Relaxed structures: MgSc3Ir2

The outermost plane of Ir on both faces of a (110) film of MgSc3Ir2 was replaced by Ni, Rh or Pt. The film has 24 atoms in its cell. They relaxed, at the in-plane lattice that an earlier step gave it.

A (110) film of MgSc3Ir2, about 9 Å thick (on the ordered crystal's own axes), relaxed in PBEsol:
24
Lattice="11.767 0 0 0 4.391 0 0 0 19.6021" pbc="T T F"
Sc 0 2.196 6.306
Sc 3.095 2.196 6.34
Sc 8.672 2.196 6.34
Ir 1.656 0 6.62
Mg 5.883 0 6.583
Ir 10.111 0 6.62
Sc 0 0 8.679
Sc 3.266 0 8.659
Sc 8.501 0 8.659
Ir 1.699 2.196 8.68
Mg 5.883 2.196 8.698
Ir 10.068 2.196 8.68
Ir 1.699 0 10.922
Mg 5.883 0 10.904
Ir 10.068 0 10.922
Sc 0 2.196 10.924
Sc 3.266 2.196 10.943
Sc 8.501 2.196 10.943
Ir 1.656 2.196 12.982
Mg 5.883 2.196 13.02
Ir 10.111 2.196 12.982
Sc 0 0 13.297
Sc 3.095 0 13.262
Sc 8.672 0 13.262

A (110) film of MgSc3Ir2, about 9 Å thick (on the ordered crystal's own axes), relaxed in r2SCAN:
24
Lattice="11.767 0 0 0 4.391 0 0 0 19.6021" pbc="T T F"
Sc 0 2.196 6.246
Sc 3.112 2.196 6.28
Sc 8.655 2.196 6.28
Mg 5.883 0 6.543
Ir 1.667 0 6.573
Ir 10.1 0 6.573
Sc 3.268 0 8.642
Sc 8.499 0 8.642
Sc 0 0 8.657
Ir 1.705 2.196 8.666
Mg 5.883 2.196 8.68
Ir 10.062 2.196 8.666
Ir 1.705 0 10.937
Mg 5.883 0 10.922
Ir 10.062 0 10.937
Sc 0 2.196 10.945
Sc 3.268 2.196 10.96
Sc 8.499 2.196 10.96
Ir 1.667 2.196 13.029
Ir 10.1 2.196 13.029
Mg 5.883 2.196 13.059
Sc 3.112 0 13.322
Sc 8.655 0 13.322
Sc 0 0 13.356

A (110) film of MgSc3Ir2, about 9 Å thick (on the ordered crystal's own axes), with Ni for the outermost Ir, relaxed in PBEsol:
24
Lattice="11.767 0 0 0 4.391 0 0 0 19.9903" pbc="T T F"
Sc 0 2.196 6.611
Sc 3.13 2.196 6.628
Sc 8.636 2.196 6.628
Mg 5.883 0 6.787
Ni 1.653 0 6.965
Ni 10.114 0 6.965
Ir 1.693 2.196 8.84
Ir 10.074 2.196 8.84
Sc 0 0 8.882
Sc 3.284 0 8.877
Sc 8.483 0 8.877
Mg 5.883 2.196 8.895
Mg 5.883 0 11.095
Sc 0 2.196 11.108
Sc 3.284 2.196 11.114
Sc 8.483 2.196 11.114
Ir 1.693 0 11.15
Ir 10.074 0 11.15
Ni 1.653 2.196 13.026
Ni 10.114 2.196 13.026
Mg 5.883 2.196 13.203
Sc 0 0 13.379
Sc 3.13 0 13.362
Sc 8.636 0 13.362

A (110) film of MgSc3Ir2, about 9 Å thick (on the ordered crystal's own axes), with Ni for the outermost Ir, relaxed in r2SCAN:
24
Lattice="11.767 0 0 0 4.391 0 0 0 19.9903" pbc="T T F"
Sc 0 2.196 6.559
Sc 3.14 2.196 6.572
Sc 8.627 2.196 6.572
Mg 5.883 0 6.746
Ni 1.655 0 6.919
Ni 10.112 0 6.919
Ir 1.703 2.196 8.824
Ir 10.064 2.196 8.824
Sc 0 0 8.865
Sc 3.289 0 8.857
Sc 8.478 0 8.857
Mg 5.883 2.196 8.876
Mg 5.883 0 11.114
Sc 0 2.196 11.126
Sc 3.289 2.196 11.133
Sc 8.478 2.196 11.133
Ir 1.703 0 11.166
Ir 10.064 0 11.166
Ni 1.655 2.196 13.071
Ni 10.112 2.196 13.071
Mg 5.883 2.196 13.244
Sc 0 0 13.431
Sc 3.14 0 13.418
Sc 8.627 0 13.418

A (110) film of MgSc3Ir2, about 9 Å thick (on the ordered crystal's own axes), with Rh for the outermost Ir, relaxed in PBEsol:
24
Lattice="11.767 0 0 0 4.391 0 0 0 19.9903" pbc="T T F"
Sc 0 2.196 6.56
Sc 3.129 2.196 6.58
Sc 8.638 2.196 6.58
Rh 1.668 0 6.838
Mg 5.883 0 6.775
Rh 10.099 0 6.838
Sc 0 0 8.877
Sc 3.286 0 8.871
Sc 8.481 0 8.871
Ir 1.705 2.196 8.866
Mg 5.883 2.196 8.896
Ir 10.062 2.196 8.866
Ir 1.705 0 11.125
Mg 5.883 0 11.095
Ir 10.062 0 11.125
Sc 0 2.196 11.113
Sc 3.286 2.196 11.119
Sc 8.481 2.196 11.119
Rh 1.668 2.196 13.152
Mg 5.883 2.196 13.215
Rh 10.099 2.196 13.152
Sc 0 0 13.43
Sc 3.129 0 13.41
Sc 8.638 0 13.41

A (110) film of MgSc3Ir2, about 9 Å thick (on the ordered crystal's own axes), with Rh for the outermost Ir, relaxed in r2SCAN:
24
Lattice="11.767 0 0 0 4.391 0 0 0 19.9903" pbc="T T F"
Sc 0 2.196 6.511
Sc 3.149 2.196 6.525
Sc 8.618 2.196 6.525
Mg 5.883 0 6.733
Rh 1.678 0 6.79
Rh 10.089 0 6.79
Sc 0 0 8.859
Sc 3.294 0 8.853
Sc 8.473 0 8.853
Ir 1.715 2.196 8.852
Mg 5.883 2.196 8.875
Ir 10.052 2.196 8.852
Ir 1.715 0 11.139
Mg 5.883 0 11.116
Ir 10.052 0 11.139
Sc 0 2.196 11.132
Sc 3.294 2.196 11.137
Sc 8.473 2.196 11.137
Rh 1.678 2.196 13.2
Rh 10.089 2.196 13.2
Mg 5.883 2.196 13.257
Sc 0 0 13.479
Sc 3.149 0 13.465
Sc 8.618 0 13.465

A (110) film of MgSc3Ir2, about 9 Å thick (on the ordered crystal's own axes), with Pt for the outermost Ir, relaxed in PBEsol:
24
Lattice="11.767 0 0 0 4.391 0 0 0 19.9903" pbc="T T F"
Sc 0 2.196 6.479
Sc 3.171 2.196 6.566
Sc 8.596 2.196 6.566
Pt 1.669 0 6.799
Mg 5.883 0 6.774
Pt 10.098 0 6.799
Sc 0 0 8.887
Sc 3.293 0 8.885
Sc 8.474 0 8.885
Ir 1.699 2.196 8.854
Mg 5.883 2.196 8.882
Ir 10.068 2.196 8.854
Ir 1.699 0 11.136
Mg 5.883 0 11.109
Ir 10.068 0 11.136
Sc 0 2.196 11.103
Sc 3.293 2.196 11.105
Sc 8.474 2.196 11.105
Pt 1.669 2.196 13.191
Mg 5.883 2.196 13.216
Pt 10.098 2.196 13.191
Sc 3.171 0 13.424
Sc 8.596 0 13.424
Sc 0 0 13.512

A (110) film of MgSc3Ir2, about 9 Å thick (on the ordered crystal's own axes), with Pt for the outermost Ir, relaxed in r2SCAN:
24
Lattice="11.767 0 0 0 4.391 0 0 0 19.9903" pbc="T T F"
Sc 0 2.196 6.429
Sc 3.189 2.196 6.511
Sc 8.578 2.196 6.511
Mg 5.883 0 6.736
Pt 1.678 0 6.756
Pt 10.089 0 6.756
Ir 1.709 2.196 8.843
Ir 10.058 2.196 8.843
Sc 0 0 8.868
Sc 3.3 0 8.865
Sc 8.467 0 8.865
Mg 5.883 2.196 8.859
Ir 1.709 0 11.148
Mg 5.883 0 11.131
Ir 10.058 0 11.148
Sc 0 2.196 11.122
Sc 3.3 2.196 11.125
Sc 8.467 2.196 11.125
Pt 1.678 2.196 13.235
Pt 10.089 2.196 13.235
Mg 5.883 2.196 13.255
Sc 3.189 0 13.479
Sc 8.578 0 13.479
Sc 0 0 13.562
